Relaxed structures: Cm ScAl3N4(010) [wurtzite (11-20)] on Pnma GeS(100)

2 cells of ScAl3N4(010) on 7 of GeS(100), with [001] along [011]; the film is strained by +3.1% and −4.6% in the plane and +0.8% along its normal. The learned potential PET-MAD placed the film on the substrate, for up to three pairs of terminations. DFT then relaxed up to 6 Å on each side of the interface, with the rest of the substrate held and the rest of the film rigid, and the same atoms of each slab alone.

The interface (72 Al, 70 Ge, 96 N, 70 S and 24 Sc atoms), relaxed in r2SCAN+rVV10:
332
Lattice="3.6021 4.4093 0 -14.4083 13.2279 0 0 0 57.6" pbc="T T F"
Ge -0.901 2.646 6.655
Ge -4.503 7.055 6.655
Ge -0.901 7.055 6.655
Ge -11.707 11.464 6.655
Ge -8.105 11.464 6.655
Ge -4.503 11.464 6.655
Ge -11.707 15.874 6.655
S -2.699 4.247 6.965
S 0.903 4.247 6.965
S -6.301 8.656 6.965
S -2.699 8.656 6.965
S -13.505 13.065 6.965
S -9.903 13.065 6.965
S -6.301 13.065 6.965
S -0.897 2.056 8.996
S -4.499 6.465 8.996
S -0.897 6.465 8.996
S -11.703 10.875 8.996
S -8.101 10.875 8.996
S -4.499 10.875 8.996
S -11.703 15.284 8.996
Ge -2.698 4.867 9.298
Ge 0.904 4.867 9.298
Ge -9.902 9.276 9.298
Ge -6.3 9.276 9.298
Ge -2.698 9.276 9.298
Ge -13.505 13.685 9.298
Ge -9.902 13.685 9.298
Ge -0.9 3.83 12.019
Ge 2.702 3.83 12.019
Ge -8.105 8.239 12.019
Ge -4.503 8.239 12.019
Ge -0.9 8.239 12.019
Ge -11.707 12.649 12.019
Ge -8.105 12.649 12.019
S 0.9 2.235 12.315
S -6.304 6.644 12.315
S -2.702 6.644 12.315
S 0.901 6.644 12.315
S -9.906 11.054 12.315
S -6.304 11.054 12.315
S -9.906 15.463 12.315
S -4.503 4.44 14.384
S -0.9 4.44 14.384
S 2.702 4.44 14.384
S -8.105 8.849 14.384
S -4.503 8.849 14.384
S -11.707 13.258 14.384
S -8.105 13.258 14.384
Ge 0.9 1.626 14.68
Ge -6.304 6.035 14.68
Ge -2.702 6.035 14.68
Ge 0.9 6.035 14.68
Ge -9.906 10.444 14.68
Ge -6.304 10.444 14.68
Ge -9.906 14.854 14.68
Ge -0.9 2.784 17.279
Ge -4.503 7.193 17.279
Ge -0.9 7.193 17.279
Ge -11.707 11.602 17.279
Ge -8.105 11.602 17.279
Ge -4.503 11.602 17.279
Ge -11.707 16.012 17.279
S -2.702 4.379 17.574
S 0.9 4.379 17.574
S -6.304 8.788 17.574
S -2.702 8.788 17.574
S -13.508 13.198 17.574
S -9.906 13.197 17.574
S -6.304 13.197 17.574
S -0.9 2.174 19.644
S -4.503 6.584 19.644
S -0.9 6.584 19.644
S -11.707 10.993 19.644
S -8.105 10.993 19.644
S -4.503 10.993 19.644
S -11.707 15.402 19.644
Ge -2.702 4.988 19.939
Ge 0.901 4.988 19.939
Ge -9.906 9.398 19.939
Ge -6.304 9.398 19.939
Ge -2.702 9.398 19.939
Ge -13.508 13.807 19.939
Ge -9.906 13.807 19.939
Ge -0.9 3.83 22.538
Ge 2.702 3.83 22.538
Ge -8.105 8.239 22.538
Ge -4.503 8.239 22.538
Ge -0.9 8.239 22.538
Ge -11.707 12.649 22.538
Ge -8.105 12.649 22.538
S 0.9 2.235 22.833
S -6.304 6.644 22.833
S -2.702 6.644 22.833
S 0.901 6.644 22.833
S -9.906 11.054 22.833
S -6.304 11.054 22.833
S -9.906 15.463 22.833
S -4.503 4.44 24.903
S -0.9 4.44 24.903
S 2.702 4.44 24.903
S -8.105 8.849 24.903
S -4.503 8.849 24.903
S -11.707 13.258 24.903
S -8.105 13.258 24.903
Ge 0.9 1.626 25.199
Ge -6.304 6.035 25.199
Ge -2.702 6.035 25.199
Ge 0.9 6.035 25.199
Ge -9.906 10.444 25.199
Ge -6.304 10.444 25.199
Ge -9.906 14.854 25.199
Ge -4.452 7.554 27.23
Ge -7.971 7.661 27.282
Ge -0.947 7.54 27.77
S -2.789 8.981 27.938
S -9.859 9.123 27.923
Ge -7.911 11.762 27.853
S -6.234 8.919 28.028
Ge -1.143 3.258 28.09
S -2.921 4.785 28.12
S -10.04 12.824 28.092
S 0.875 4.578 28.267
Ge -11.389 11.022 28.453
Ge -12.504 15.549 28.864
S -10.506 16.543 29.43
S -7.56 11.716 30.324
S -0.93 6.835 30.444
S -1.013 2.722 30.491
Ge 0.997 5.404 30.48
S -4.216 10.859 30.93
Ge -2.232 9.335 30.964
Ge -9.781 13.015 31.023
S -4.531 7.187 31.068
Ge -9.354 8.705 31.126
S -10.841 10.801 31.111
S -12.167 14.042 31.149
Ge -2.738 5.471 31.297
Ge -5.918 9.19 31.269
Ge -10.486 17.304 31.558
Sc -7.852 11.385 32.748
Sc -0.433 4.289 32.774
N -2.298 8.737 32.791
N -9.968 15.866 32.795
N -6.132 12.487 33.046
N -9.168 12.947 33.04
Al -8.503 14.708 32.991
N -2.071 5.822 33.065
Al -0.924 7.32 33.088
Al -4.002 8.021 33.138
Al -11.639 15.067 33.119
N -5.357 9.367 33.247
Al -4.805 11.162 33.185
N 1.475 3.133 33.328
Al 2.192 4.852 33.272
N 0.71 6.019 33.3
Sc -5.821 5.674 34.419
N -8.018 10.175 34.409
Al -9.631 9.276 34.531
N -11.03 10.69 34.541
Sc -13.191 12.576 34.536
N -0.93 3.569 34.62
N -7.33 7.203 34.623
Al -6.585 8.963 34.615
Al -10.213 12.536 34.565
N -11.576 13.872 34.6
N -0.265 0.75 34.75
N -3.874 3.893 34.703
Al -2.964 5.609 34.676
N -4.269 7.006 34.666
Al 0.549 2.469 34.779
Al -2.462 2.623 34.789
Sc -7.734 11.357 36.093
N -9.829 15.778 36.144
Sc -0.525 4.759 36.199
Al -4.222 8.128 36.217
N -2.662 9.101 36.15
N -5.637 9.493 36.226
Al -4.764 11.306 36.209
N -6.126 12.682 36.167
N -9.23 12.828 36.18
Al -8.396 14.578 36.179
Al -11.417 14.84 36.244
N 1.577 2.93 36.337
Al 2.4 4.728 36.342
N -2.046 6.14 36.271
Al -1.25 7.883 36.265
N 1.06 6.044 36.372
N -0.845 3.617 37.843
N -3.851 4.015 37.849
Sc -5.954 5.853 37.791
N -4.359 7.168 37.848
N -7.455 7.303 37.834
Al -6.603 9.046 37.834
Al -9.607 9.282 37.801
N -8.038 10.257 37.78
N -11.028 10.63 37.803
Sc -13.111 12.479 37.82
Al -10.173 12.455 37.808
N -11.52 13.797 37.825
N -0.196 0.681 37.895
Al 0.589 2.432 37.891
Al -2.426 2.7 37.882
Al -3.014 5.818 37.856
N 1.591 2.912 39.446
Al 2.397 4.741 39.446
Sc -0.551 4.781 39.446
N 1.052 6.081 39.446
N -2.056 6.21 39.447
Al -1.187 7.94 39.446
Al -4.204 8.192 39.446
N -2.627 9.122 39.446
N -5.614 9.526 39.446
Sc -7.755 11.395 39.446
Al -4.807 11.355 39.446
N -6.152 12.695 39.446
N -9.26 12.824 39.447
Al -8.391 14.554 39.446
Al -11.408 14.806 39.446
N -9.831 15.736 39.446
N -0.255 0.698 41.06
Al 0.615 2.429 41.059
Al -2.403 2.681 41.06
N -0.826 3.61 41.06
N -3.813 4.014 41.059
Al -3.006 5.843 41.06
Sc -5.954 5.883 41.059
N -4.351 7.184 41.06
N -7.459 7.312 41.06
Al -6.59 9.043 41.059
Al -9.607 9.294 41.06
N -8.03 10.225 41.06
N -11.017 10.628 41.059
Sc -13.158 12.497 41.059
Al -10.21 12.457 41.06
N -11.555 13.797 41.06
N 1.591 2.912 42.673
Al 2.397 4.741 42.673
Sc -0.551 4.781 42.673
N 1.052 6.081 42.673
N -2.056 6.21 42.673
Al -1.187 7.94 42.673
Al -4.204 8.192 42.673
N -2.627 9.122 42.673
N -5.614 9.526 42.673
Sc -7.755 11.395 42.673
Al -4.807 11.355 42.673
N -6.152 12.695 42.673
N -9.26 12.824 42.673
Al -8.391 14.554 42.673
Al -11.408 14.806 42.673
N -9.831 15.736 42.673
N -0.255 0.698 44.287
Al 0.615 2.429 44.286
Al -2.403 2.681 44.287
N -0.826 3.61 44.287
N -3.813 4.014 44.286
Al -3.006 5.843 44.287
Sc -5.954 5.883 44.286
N -4.351 7.184 44.286
N -7.459 7.312 44.287
Al -6.59 9.043 44.286
Al -9.607 9.294 44.287
N -8.03 10.225 44.287
N -11.017 10.628 44.286
Sc -13.158 12.497 44.286
Al -10.21 12.457 44.287
N -11.555 13.797 44.286
N 1.591 2.912 45.9
Al 2.397 4.741 45.9
Sc -0.551 4.781 45.9
N 1.052 6.081 45.9
N -2.056 6.21 45.901
Al -1.187 7.94 45.9
Al -4.204 8.192 45.9
N -2.627 9.122 45.9
N -5.614 9.526 45.9
Sc -7.755 11.395 45.9
Al -4.807 11.355 45.9
N -6.152 12.695 45.9
N -9.26 12.824 45.901
Al -8.391 14.554 45.9
Al -11.408 14.806 45.9
N -9.831 15.736 45.9
N -0.254 0.679 47.486
Al 0.595 2.418 47.476
Al -2.397 2.675 47.499
N -3.825 4.01 47.496
Al -3.001 5.826 47.46
N -4.353 7.172 47.495
N -7.458 7.293 47.486
Al -6.609 9.032 47.476
Al -9.601 9.289 47.499
N -11.029 10.623 47.496
Al -10.205 12.44 47.46
N -11.557 13.786 47.495
N -0.825 3.631 47.567
Sc -5.955 5.863 47.553
N -8.03 10.245 47.567
Sc -13.159 12.477 47.553
N 1.565 2.875 49.102
Al 2.425 4.665 49.117
N 1.092 6.056 49.122
N -2.001 6.19 49.054
Al -1.223 7.94 49.107
Al -4.234 8.149 49.14
N -5.639 9.489 49.102
Al -4.779 11.279 49.117
N -6.112 12.67 49.122
N -9.205 12.804 49.054
Al -8.427 14.554 49.107
Al -11.438 14.763 49.14
N -2.662 9.117 49.227
N -9.866 15.731 49.227
Sc -0.495 4.748 49.262
Sc -7.699 11.362 49.262
Al -3.208 5.739 50.351
Al -10.412 12.353 50.351
Al 0.421 2.255 50.479
Al -2.356 2.881 50.498
Al -6.783 8.869 50.479
Al -9.56 9.495 50.498
N -0.169 0.564 50.614
N -3.764 4.021 50.577
N -4.411 7.038 50.637
N -7.373 7.178 50.614
N -10.968 10.635 50.577
N -11.615 13.652 50.637
N -0.752 3.547 50.893
Sc -5.986 5.816 50.933
N -7.956 10.161 50.893
Sc -13.19 12.43 50.933

The strained slab of Cm ScAl3N4(010) [wurtzite (11-20)] alone (72 Al, 96 N and 24 Sc atoms), relaxed in r2SCAN+rVV10:
192
Lattice="3.6021 4.4093 0 -14.4083 13.2279 0 0 0 32" pbc="T T F"
Sc -0.604 4.687 6.923
Sc -7.808 11.301 6.923
N -2.551 9.027 6.954
N -9.755 15.641 6.955
N 1.646 2.886 7.301
N 0.974 5.897 7.263
N -1.965 6.052 7.279
N -5.558 9.499 7.301
N -6.23 12.511 7.263
N -9.169 12.666 7.279
Al -1.375 7.742 7.394
Al -4.157 8.359 7.358
Al -8.579 14.356 7.394
Al -11.361 14.973 7.358
Al 2.184 4.606 7.54
Al -5.02 11.22 7.54
N -0.862 3.575 8.626
Sc -5.895 5.829 8.589
N -8.066 10.189 8.626
Sc -13.099 12.443 8.589
Al -2.436 2.624 8.734
Al -9.64 9.238 8.734
N -0.193 0.652 8.826
Al 0.574 2.403 8.762
N -3.842 3.958 8.775
Al -2.985 5.747 8.765
N -4.314 7.134 8.752
N -7.397 7.266 8.826
Al -6.63 9.018 8.762
N -11.047 10.572 8.775
Al -10.189 12.361 8.765
N -11.518 13.748 8.752
Sc -0.536 4.749 10.272
N -2.639 9.123 10.282
Sc -7.74 11.364 10.272
N -9.843 15.738 10.282
N 1.567 2.901 10.383
Al 2.414 4.713 10.429
N 1.068 6.059 10.385
N -2.05 6.168 10.389
Al -1.221 7.907 10.387
Al -4.217 8.175 10.367
N -5.637 9.515 10.383
Al -4.79 11.327 10.428
N -6.136 12.673 10.385
N -9.254 12.781 10.389
Al -8.425 14.521 10.387
Al -11.421 14.789 10.367
N -0.837 3.623 11.94
Sc -5.938 5.853 11.937
N -8.041 10.237 11.94
Sc -13.142 12.467 11.937
N -0.227 0.683 12.001
Al 0.597 2.43 11.983
Al -2.411 2.674 11.968
N -3.836 4.006 11.97
Al -3.002 5.822 11.977
N -4.349 7.172 11.97
N -7.432 7.297 12.001
Al -6.607 9.044 11.983
Al -9.615 9.288 11.968
N -11.041 10.62 11.97
Al -10.206 12.435 11.977
N -11.553 13.786 11.97
N 1.586 2.904 13.578
Al 2.393 4.734 13.579
Sc -0.555 4.773 13.578
N 1.048 6.074 13.578
N -2.06 6.202 13.579
Al -1.191 7.933 13.578
Al -4.208 8.185 13.579
N -2.631 9.114 13.579
N -5.618 9.518 13.578
Al -4.811 11.347 13.579
Sc -7.759 11.387 13.578
N -6.156 12.688 13.578
N -9.264 12.816 13.579
Al -8.395 14.547 13.578
Al -11.412 14.799 13.579
N -9.835 15.728 13.579
N -0.259 0.691 15.192
Al 0.61 2.421 15.192
Al -2.407 2.673 15.192
N -0.83 3.603 15.192
N -3.817 4.006 15.191
Al -3.01 5.836 15.192
Sc -5.958 5.876 15.192
N -4.355 7.176 15.192
N -7.463 7.305 15.192
Al -6.594 9.035 15.192
Al -9.611 9.287 15.192
N -8.034 10.217 15.192
N -11.021 10.62 15.191
Al -10.214 12.45 15.192
Sc -13.162 12.49 15.192
N -11.559 13.79 15.192
N 1.586 2.904 16.805
Al 2.393 4.734 16.805
Sc -0.555 4.773 16.805
N 1.048 6.074 16.805
N -2.06 6.202 16.806
Al -1.191 7.933 16.805
Al -4.208 8.185 16.806
N -2.631 9.114 16.805
N -5.618 9.518 16.805
Al -4.811 11.347 16.805
Sc -7.759 11.387 16.805
N -6.156 12.688 16.805
N -9.264 12.816 16.806
Al -8.395 14.547 16.805
Al -11.412 14.799 16.806
N -9.835 15.728 16.805
N -0.259 0.691 18.419
Al 0.61 2.421 18.419
Al -2.407 2.673 18.419
N -0.83 3.603 18.419
N -3.817 4.006 18.418
Al -3.01 5.836 18.419
Sc -5.958 5.876 18.419
N -4.355 7.176 18.419
N -7.463 7.305 18.419
Al -6.594 9.035 18.419
Al -9.611 9.287 18.419
N -8.034 10.217 18.419
N -11.021 10.62 18.418
Al -10.214 12.45 18.419
Sc -13.162 12.49 18.419
N -11.559 13.79 18.419
N 1.586 2.904 20.032
Al 2.393 4.734 20.032
Sc -0.555 4.773 20.032
N 1.048 6.074 20.032
N -2.06 6.202 20.033
Al -1.191 7.933 20.032
Al -4.208 8.185 20.033
N -2.631 9.114 20.032
N -5.618 9.518 20.032
Al -4.811 11.347 20.032
Sc -7.759 11.387 20.032
N -6.156 12.688 20.032
N -9.264 12.816 20.033
Al -8.395 14.547 20.032
Al -11.412 14.799 20.033
N -9.835 15.728 20.032
N -0.259 0.671 21.618
Al 0.59 2.411 21.609
Al -2.401 2.667 21.631
N -3.829 4.002 21.628
Al -3.005 5.818 21.592
N -4.357 7.164 21.627
N -7.463 7.285 21.618
Al -6.614 9.025 21.609
Al -9.606 9.281 21.631
N -11.034 10.616 21.628
Al -10.209 12.432 21.592
N -11.561 13.778 21.627
N -0.83 3.624 21.7
Sc -5.959 5.856 21.685
N -8.034 10.238 21.7
Sc -13.164 12.47 21.685
N 1.56 2.867 23.234
Al 2.421 4.658 23.249
N -2.006 6.183 23.186
Al -1.227 7.933 23.239
N -5.644 9.481 23.234
Al -4.783 11.272 23.249
N -9.21 12.797 23.186
Al -8.431 14.547 23.239
N 1.088 6.049 23.254
Al -4.239 8.141 23.273
N -6.116 12.663 23.254
Al -11.443 14.755 23.273
Sc -0.5 4.74 23.395
N -2.666 9.11 23.36
Sc -7.704 11.354 23.395
N -9.87 15.724 23.36
Al -3.213 5.731 24.483
Al -10.417 12.345 24.483
Al 0.417 2.247 24.611
Al -2.361 2.873 24.63
Al -6.787 8.861 24.611
Al -9.565 9.487 24.63
N -0.173 0.556 24.746
N -3.768 4.013 24.709
N -7.378 7.17 24.746
N -10.973 10.627 24.709
N -4.415 7.031 24.769
N -11.619 13.645 24.769
N -0.757 3.54 25.025
N -7.961 10.154 25.025
Sc -5.99 5.809 25.066
Sc -13.195 12.423 25.066
